Relaxed structures from a DFT study of a free-standing (001) film of 6 cation layers cut from monoclinic (P21/c) HfO2; with 4 H2O taken up on each face per 26 Å² cell

They can include metastable forms, forms that only their symmetry keeps from distorting, and reference structures, such as a clean host or a free molecule. Many lattices were held, and may come from another functional. Learned potentials proposed many of the starting structures, and made any amorphous part.

A film (16 H, 12 Hf and 32 O atoms), relaxed in r2SCAN+rVV10:
60
Lattice="5.0868 0 0 0 5.1829 0 0 0 34.8" pbc="T T F"
H 4.73 2.507 6.979
H 5.064 5.109 7.009
O 4.397 1.643 7.276
O 0.372 4.321 7.431
H 2.867 1.097 7.936
H 1.607 0.13 8.162
H 4.654 1.58 8.237
H 4.876 4.171 8.214
O 2.23 0.762 8.605
H 3.175 3.15 9.229
O 3.844 3.757 9.567
O 4.562 1.221 9.869
H 0.534 5.148 10.118
O 1.128 4.419 10.456
Hf 2.994 0.257 10.692
Hf 0.003 2.75 11.116
O 1.815 1.824 11.309
O 3.553 3.982 12.116
O 4.048 1.287 12.358
O 0.729 3.402 13.057
Hf 2.479 2.403 13.296
Hf 4.69 4.973 13.733
O 1.356 0.825 13.946
O 3.118 3.851 14.71
O 3.627 1.352 14.918
O 0.316 4.376 15.651
Hf 2.066 0.23 15.885
Hf 4.26 2.817 16.322
O 0.923 1.786 16.552
O 2.694 3.947 17.297
O 3.203 1.264 17.503
O 4.975 3.425 18.247
Hf 1.638 2.393 18.479
Hf 3.832 4.98 18.915
O 0.494 0.835 19.15
O 2.271 3.858 19.882
O 2.78 1.358 20.091
O 4.542 4.383 20.854
Hf 1.207 0.236 21.067
Hf 3.418 2.806 21.505
O 0.081 1.805 21.744
O 1.849 3.92 22.442
O 2.345 1.226 22.684
O 4.083 3.384 23.491
Hf 0.807 2.457 23.684
Hf 2.903 4.951 24.109
O 4.768 0.789 24.346
H 0.276 0.06 24.683
O 1.334 3.987 24.932
O 2.053 1.451 25.233
H 2.723 2.057 25.571
O 3.666 4.445 26.196
H 1.023 1.034 26.587
H 1.24 3.625 26.564
H 4.29 5.075 26.639
H 3.029 4.11 26.865
O 0.44 0.883 27.37
O 1.496 3.561 27.525
H 0.834 0.095 27.791
H 1.164 2.697 27.821

A film (16 H, 12 Hf and 32 O atoms), relaxed in r2SCAN+rVV10:
60
Lattice="5.0868 0 0 0 5.1829 0 0 0 34.9" pbc="T T F"
H 4.734 2.494 6.979
H 5.069 5.096 7.007
O 4.402 1.631 7.276
O 0.377 4.308 7.428
H 2.873 1.084 7.936
H 1.614 0.118 8.161
H 4.661 1.567 8.236
H 4.882 4.158 8.211
O 2.237 0.749 8.605
H 3.182 3.136 9.229
O 3.852 3.743 9.568
O 4.569 1.207 9.869
H 0.542 5.133 10.117
O 1.136 4.404 10.455
Hf 3.001 0.242 10.692
Hf 0.011 2.736 11.116
O 1.821 1.808 11.31
O 3.56 3.967 12.116
O 4.055 1.273 12.359
O 0.737 3.39 13.055
Hf 2.486 2.387 13.296
Hf 4.697 4.958 13.733
O 1.361 0.813 13.949
O 3.124 3.836 14.709
O 3.632 1.335 14.92
O 0.325 4.356 15.648
Hf 2.071 0.214 15.887
Hf 4.265 2.802 16.323
O 0.925 1.764 16.558
O 2.7 3.929 17.297
O 3.208 1.248 17.507
O 4.983 3.414 18.245
Hf 1.642 2.376 18.481
Hf 3.836 4.962 18.918
O 0.493 0.826 19.16
O 2.275 3.843 19.882
O 2.782 1.342 20.094
O 4.548 4.358 20.855
Hf 1.21 0.218 21.072
Hf 3.419 2.788 21.51
O 0.075 1.778 21.765
O 1.855 3.9 22.439
O 2.346 1.205 22.684
O 4.081 3.377 23.506
Hf 0.806 2.441 23.694
Hf 2.902 4.935 24.113
O 4.751 0.809 24.398
H 0.254 0.093 24.763
O 1.307 3.998 24.913
O 2.095 1.461 25.222
H 2.77 2.098 25.495
O 3.528 4.311 26.26
H 1.083 3.486 26.508
H 4.332 3.925 26.703
H 1.606 0.927 26.796
H 3.027 4.789 26.951
O 0.625 3.399 27.385
H 0.853 2.523 27.748
O 1.67 0.759 27.762
H 1.151 5.135 27.921
